Relaxed surfaces of Cu2Pd6AsS (P2)

Miller indices refer to the conventional cell with roughly a = 5.1 Å, b = 5.5 Å, c = 5.1 Å, beta = 90.5°. A slab's termination, or an adsorbate's site, needn't be the most stable one. Unless it was free, the lattice is the bulk crystal's, which may come from another functional.

A (010) slab (2 As, 4 Cu, 12 Pd and 2 S atoms), relaxed in RPBE with the first 7 atoms held:
20
Lattice="5.1335 0 0 0.0646 5.342 0 0 0 24.7892" pbc="T T F"
Cu 3.325 1.238 11.092
Cu 1.873 4.104 11.092
S 0 0 11.978
Pd 1.258 1.942 12.811
Pd 3.94 3.4 12.811
Pd 3.796 0.747 13.892
Pd 1.402 4.595 13.892
Pd 1.174 1.874 7.281
Pd 4.024 3.468 7.281
Pd 3.83 0.747 8.231
Pd 1.368 4.595 8.231
As 2.599 2.671 9.06
Pd 0.779 1.347 10.081
Pd 4.419 3.995 10.081
As 2.599 2.671 14.82
Pd 0.819 1.432 15.849
Pd 4.379 3.91 15.849
Cu 3.391 1.022 16.566
Cu 1.807 4.32 16.566
S 0 0 17.613

A (010) slab with H added as an adsorbate (2 As, 4 Cu, 1 H, 12 Pd and 2 S atoms), relaxed in RPBE with the first 13 atoms held:
21
Lattice="5.1335 0 0 0.0646 5.342 0 0 0 24.7892" pbc="T T F"
S 0 0 5.926
Cu 3.391 1.022 6.973
Cu 1.807 4.32 6.973
Pd 0.819 1.432 7.69
Pd 4.379 3.91 7.69
As 2.599 2.671 8.719
Pd 3.796 0.747 9.647
Pd 1.402 4.595 9.647
Pd 1.258 1.942 10.728
Pd 3.94 3.4 10.728
S 0 0 11.561
Cu 3.325 1.238 12.447
Cu 1.873 4.104 12.447
Pd 0.789 1.378 13.475
Pd 4.388 4.055 13.474
As 2.717 2.541 14.487
Pd 1.546 4.535 15.204
Pd 3.992 0.658 15.503
Pd 4.173 3.366 16.272
Pd 1.407 1.749 16.382
H 4.746 1.717 16.757

A (010) slab with H added as an adsorbate (2 As, 4 Cu, 1 H, 12 Pd and 2 S atoms), relaxed in RPBE with the first 13 atoms held:
21
Lattice="5.1335 0 0 0.0646 5.342 0 0 0 24.7892" pbc="T T F"
S 0 0 5.926
Cu 3.391 1.022 6.973
Cu 1.807 4.32 6.973
Pd 0.819 1.432 7.69
Pd 4.379 3.91 7.69
As 2.599 2.671 8.719
Pd 3.796 0.747 9.647
Pd 1.402 4.595 9.647
Pd 1.258 1.942 10.728
Pd 3.94 3.4 10.728
S 0 0 11.561
Cu 3.325 1.238 12.447
Cu 1.873 4.104 12.447
Pd 0.759 1.33 13.462
Pd 4.457 3.979 13.473
As 2.563 2.691 14.428
Pd 3.819 0.781 15.323
Pd 1.366 4.626 15.396
Pd 1.149 1.931 16.249
Pd 3.974 3.481 16.273
H 2.895 4.944 16.369
